Relaxed surfaces of Ni2SbGe (Pmmn)

Miller indices refer to the conventional cell with roughly a = 3.8 Å, b = 5.0 Å, c = 6.5 Å. A slab's termination, or an adsorbate's site, needn't be the most stable one. Unless it was free, the lattice is the bulk crystal's, which may come from another functional.

A (012) slab (8 Ge, 16 Ni and 8 Sb atoms), relaxed in RPBE:
32
Lattice="3.8812 0 0 0 12.1343 0 0 0 25.1192" pbc="T T F"
Sb 2.911 2.975 7.981
Ni 0.97 1.304 8.411
Ge 0.97 8.822 8.364
Sb 0.97 5.681 8.545
Ni 2.911 7.347 8.489
Ge 2.911 12.065 8.455
Ni 0.97 11.057 9.212
Ni 0.97 3.412 9.811
Ni 2.911 9.465 9.764
Ge 0.97 1.178 10.831
Sb 2.911 7.128 11.037
Ni 2.911 11.688 10.978
Ge 2.911 3.843 11.264
Ni 0.97 5.419 11.325
Sb 0.97 9.858 11.503
Ni 2.911 1.661 12.332
Ni 0.97 7.567 12.788
Sb 2.911 11.504 13.616
Ni 2.911 3.809 13.794
Ge 0.97 5.385 13.855
Sb 0.97 2.1 14.082
Ni 0.97 9.674 14.141
Ge 2.911 8.05 14.288
Ni 2.911 5.816 15.308
Ni 0.97 11.897 15.355
Ni 2.911 10.305 15.907
Ni 0.97 1.881 16.631
Sb 2.911 3.547 16.575
Ni 2.911 7.924 16.708
Ge 0.97 9.297 16.664
Ge 2.911 0.406 16.755
Sb 0.97 6.253 17.138

A (012) slab with C added as an adsorbate (1 C, 16 Ge, 32 Ni and 16 Sb atoms), relaxed in RPBE with the first 32 atoms held:
65
Lattice="7.7623 0 0 0 12.1343 0 0 0 25.1192" pbc="T T F"
Sb 2.911 2.975 6.731
Sb 6.792 2.975 6.731
Ge 0.97 8.822 7.114
Ge 4.851 8.822 7.114
Ni 0.97 1.304 7.161
Ni 4.851 1.304 7.161
Ni 2.911 7.347 7.239
Ni 6.792 7.347 7.239
Ge 2.911 12.065 7.205
Ge 6.792 12.065 7.205
Sb 0.97 5.681 7.295
Sb 4.851 5.681 7.295
Ni 0.97 11.057 7.962
Ni 4.851 11.057 7.962
Ni 2.911 9.465 8.514
Ni 6.792 9.465 8.514
Ni 0.97 3.412 8.561
Ni 4.851 3.412 8.561
Ge 0.97 1.178 9.581
Ge 4.851 1.178 9.581
Ni 2.911 11.688 9.728
Ni 6.792 11.688 9.728
Sb 2.911 7.128 9.787
Sb 6.792 7.128 9.787
Ge 2.911 3.843 10.014
Ge 6.792 3.843 10.014
Ni 0.97 5.419 10.075
Ni 4.851 5.419 10.075
Sb 0.97 9.858 10.253
Sb 4.851 9.858 10.253
Ni 2.911 1.661 11.082
Ni 6.792 1.661 11.082
Ni 0.97 7.584 11.51
Ni 4.851 7.555 11.538
Sb 2.861 11.517 12.382
Sb 6.842 11.517 12.382
Ni 2.893 3.817 12.531
Ni 6.81 3.817 12.531
Ge 0.97 5.426 12.623
Ge 4.851 5.369 12.582
Sb 4.851 2.122 12.825
Sb 0.97 2.08 12.852
Ni 4.851 9.632 12.924
Ni 0.97 9.668 12.914
Ge 2.891 8.024 13.044
Ge 6.812 8.024 13.044
Ni 2.936 5.81 14.056
Ni 6.767 5.81 14.056
Ni 4.851 11.906 14.104
Ni 0.97 11.815 14.255
Ni 3.013 10.287 14.709
Ni 6.69 10.287 14.709
C 4.851 10.052 14.793
Sb 2.914 3.567 15.319
Sb 6.789 3.567 15.319
Ni 0.97 1.903 15.381
Ni 4.851 1.906 15.381
Ge 0.97 9.357 15.433
Ni 2.887 7.917 15.463
Ni 6.816 7.917 15.463
Ge 2.908 0.44 15.554
Ge 6.794 0.44 15.554
Sb 0.97 6.265 15.88
Sb 4.851 6.281 15.934
Ge 4.851 9.173 16.627

A (012) slab with C added as an adsorbate (1 C, 16 Ge, 32 Ni and 16 Sb atoms), relaxed in RPBE with the first 32 atoms held:
65
Lattice="7.7623 0 0 0 12.1343 0 0 0 25.1192" pbc="T T F"
Sb 2.911 2.975 6.731
Sb 6.792 2.975 6.731
Ge 0.97 8.822 7.114
Ge 4.851 8.822 7.114
Ni 0.97 1.304 7.161
Ni 4.851 1.304 7.161
Ni 2.911 7.347 7.239
Ni 6.792 7.347 7.239
Ge 2.911 12.065 7.205
Ge 6.792 12.065 7.205
Sb 0.97 5.681 7.295
Sb 4.851 5.681 7.295
Ni 0.97 11.057 7.962
Ni 4.851 11.057 7.962
Ni 2.911 9.465 8.514
Ni 6.792 9.465 8.514
Ni 0.97 3.412 8.561
Ni 4.851 3.412 8.561
Ge 0.97 1.178 9.581
Ge 4.851 1.178 9.581
Ni 2.911 11.688 9.728
Ni 6.792 11.688 9.728
Sb 2.911 7.128 9.787
Sb 6.792 7.128 9.787
Ge 2.911 3.843 10.014
Ge 6.792 3.843 10.014
Ni 0.97 5.419 10.075
Ni 4.851 5.419 10.075
Sb 0.97 9.858 10.253
Sb 4.851 9.858 10.253
Ni 2.911 1.661 11.082
Ni 6.792 1.661 11.082
Ni 0.97 7.544 11.538
Ni 4.851 7.555 11.524
Sb 2.917 11.522 12.395
Sb 6.786 11.522 12.395
Ni 2.898 3.789 12.547
Ni 6.805 3.789 12.547
Ge 0.97 5.342 12.573
Ge 4.851 5.371 12.622
Sb 4.851 2.097 12.735
Sb 0.97 2.078 12.903
Ni 0.97 9.649 12.866
Ni 4.851 9.669 12.862
Ge 2.92 8.048 13.027
Ge 6.783 8.048 13.027
Ni 2.868 5.812 14.042
Ni 6.835 5.812 14.042
Ni 0.97 11.877 14.082
Ni 4.851 11.865 14.185
Ni 2.882 10.291 14.656
Ni 6.821 10.291 14.656
Ni 4.851 2.071 15.212
Sb 2.813 3.53 15.322
Sb 6.89 3.53 15.322
Ni 2.922 7.899 15.449
Ni 6.781 7.899 15.449
Ge 0.97 9.241 15.397
Ge 4.851 9.26 15.35
Ni 0.97 1.762 15.495
Sb 4.851 6.199 15.829
Sb 0.97 6.219 15.911
Ge 2.868 0.198 16.017
Ge 6.835 0.198 16.017
C 4.851 0.397 16.005

A (012) slab (16 Ge, 32 Ni and 16 Sb atoms), relaxed in RPBE with the first 32 atoms held:
64
Lattice="7.7623 0 0 0 12.1343 0 0 0 25.1192" pbc="T T F"
Sb 2.911 2.975 6.731
Sb 6.792 2.975 6.731
Ge 0.97 8.822 7.114
Ge 4.851 8.822 7.114
Ni 0.97 1.304 7.161
Ni 4.851 1.304 7.161
Ni 2.911 7.347 7.239
Ni 6.792 7.347 7.239
Ge 2.911 12.065 7.205
Ge 6.792 12.065 7.205
Sb 0.97 5.681 7.295
Sb 4.851 5.681 7.295
Ni 0.97 11.057 7.962
Ni 4.851 11.057 7.962
Ni 2.911 9.465 8.514
Ni 6.792 9.465 8.514
Ni 0.97 3.412 8.561
Ni 4.851 3.412 8.561
Ge 0.97 1.178 9.581
Ge 4.851 1.178 9.581
Ni 2.911 11.688 9.728
Ni 6.792 11.688 9.728
Sb 2.911 7.128 9.787
Sb 6.792 7.128 9.787
Ge 2.911 3.843 10.014
Ge 6.792 3.843 10.014
Ni 0.97 5.419 10.075
Ni 4.851 5.419 10.075
Sb 0.97 9.858 10.253
Sb 4.851 9.858 10.253
Ni 2.911 1.661 11.082
Ni 6.792 1.661 11.082
Ni 0.97 7.569 11.538
Ni 4.851 7.568 11.539
Sb 2.911 11.504 12.365
Sb 6.792 11.504 12.365
Ni 2.911 3.809 12.543
Ni 6.792 3.809 12.543
Ge 0.97 5.387 12.606
Ge 4.851 5.385 12.605
Sb 0.97 2.105 12.837
Sb 4.851 2.105 12.837
Ni 0.97 9.676 12.892
Ni 4.851 9.674 12.894
Ge 2.91 8.059 13.045
Ge 6.793 8.059 13.045
Ni 2.912 5.824 14.05
Ni 6.791 5.824 14.05
Ni 0.97 11.903 14.103
Ni 4.851 11.9 14.105
Ni 2.908 10.307 14.66
Ni 6.795 10.307 14.66
Sb 2.912 3.558 15.327
Sb 6.791 3.558 15.327
Ni 0.97 1.884 15.381
Ni 4.851 1.882 15.381
Ge 0.97 9.3 15.417
Ge 4.851 9.304 15.407
Ge 2.91 0.408 15.505
Ge 6.793 0.408 15.505
Ni 2.912 7.928 15.466
Ni 6.791 7.928 15.466
Sb 0.97 6.245 15.88
Sb 4.851 6.245 15.883

A (012) slab with CH3 added as an adsorbate (1 C, 16 Ge, 3 H, 32 Ni and 16 Sb atoms), relaxed in RPBE with the first 32 atoms held:
68
Lattice="7.7623 0 0 0 12.1343 0 0 0 25.1192" pbc="T T F"
Sb 2.911 2.975 6.731
Sb 6.792 2.975 6.731
Ge 0.97 8.822 7.114
Ge 4.851 8.822 7.114
Ni 0.97 1.304 7.161
Ni 4.851 1.304 7.161
Ni 2.911 7.347 7.239
Ni 6.792 7.347 7.239
Ge 2.911 12.065 7.205
Ge 6.792 12.065 7.205
Sb 0.97 5.681 7.295
Sb 4.851 5.681 7.295
Ni 0.97 11.057 7.962
Ni 4.851 11.057 7.962
Ni 2.911 9.465 8.514
Ni 6.792 9.465 8.514
Ni 0.97 3.412 8.561
Ni 4.851 3.412 8.561
Ge 0.97 1.178 9.581
Ge 4.851 1.178 9.581
Ni 2.911 11.688 9.728
Ni 6.792 11.688 9.728
Sb 2.911 7.128 9.787
Sb 6.792 7.128 9.787
Ge 2.911 3.843 10.014
Ge 6.792 3.843 10.014
Ni 0.97 5.419 10.075
Ni 4.851 5.419 10.075
Sb 0.97 9.858 10.253
Sb 4.851 9.858 10.253
Ni 2.911 1.661 11.082
Ni 6.792 1.661 11.082
Ni 0.969 7.565 11.542
Ni 4.853 7.565 11.542
Sb 2.911 11.512 12.357
Sb 6.792 11.518 12.397
Ni 6.792 3.812 12.529
Ni 2.911 3.788 12.557
Ge 0.979 5.376 12.601
Ge 4.843 5.376 12.601
Sb 0.965 2.092 12.826
Sb 4.857 2.092 12.826
Ni 0.962 9.687 12.874
Ni 4.86 9.687 12.874
Ge 2.911 8.047 13.045
Ge 6.792 8.074 13.045
Ni 6.792 5.836 14.029
Ni 2.911 5.8 14.065
Ni 0.996 11.883 14.169
Ni 4.826 11.883 14.169
Ni 2.911 10.268 14.589
Ni 6.792 10.287 14.657
Ni 0.954 1.891 15.348
Ni 4.868 1.891 15.348
Sb 2.911 3.51 15.322
Sb 6.792 3.568 15.294
Ge 0.977 9.303 15.403
Ge 4.845 9.303 15.403
Ge 6.792 0.405 15.489
Ni 2.911 7.916 15.465
Ni 6.792 7.922 15.469
Ge 2.911 0.311 15.738
Sb 0.968 6.237 15.877
Sb 4.854 6.237 15.877
C 2.911 0.041 17.741
H 2.014 11.613 18.03
H 3.808 11.613 18.03
H 2.911 1.015 18.246
